Relaxed structures from a DFT study of gaseous CH3I; name: iodomethane

They can include metastable forms and fragments. An ion may have rearranged or come apart. Learned potentials proposed many of the starting structures.

The cation of CH3I (1 C, 3 H and 1 I atoms, charge +1, doublet), relaxed in ωB97X-D3(BJ):
5
pbc="F F F"
C 0.201 -0.001 0.136
H 0.973 -0.581 -0.361
H 0.435 1.068 0.139
H -0.061 -0.35 1.132
I -1.548 -0.136 -1.045

The anion of CH3I (1 C, 3 H and 1 I atoms, charge -1, doublet), relaxed in ωB97X-D3(BJ):
5
pbc="F F F"
C 0.506 0.41 0.521
H -0.176 -0.114 -0.141
H 1.569 0.423 0.317
H 0.132 0.931 1.393
I -2.03 -1.65 -2.09
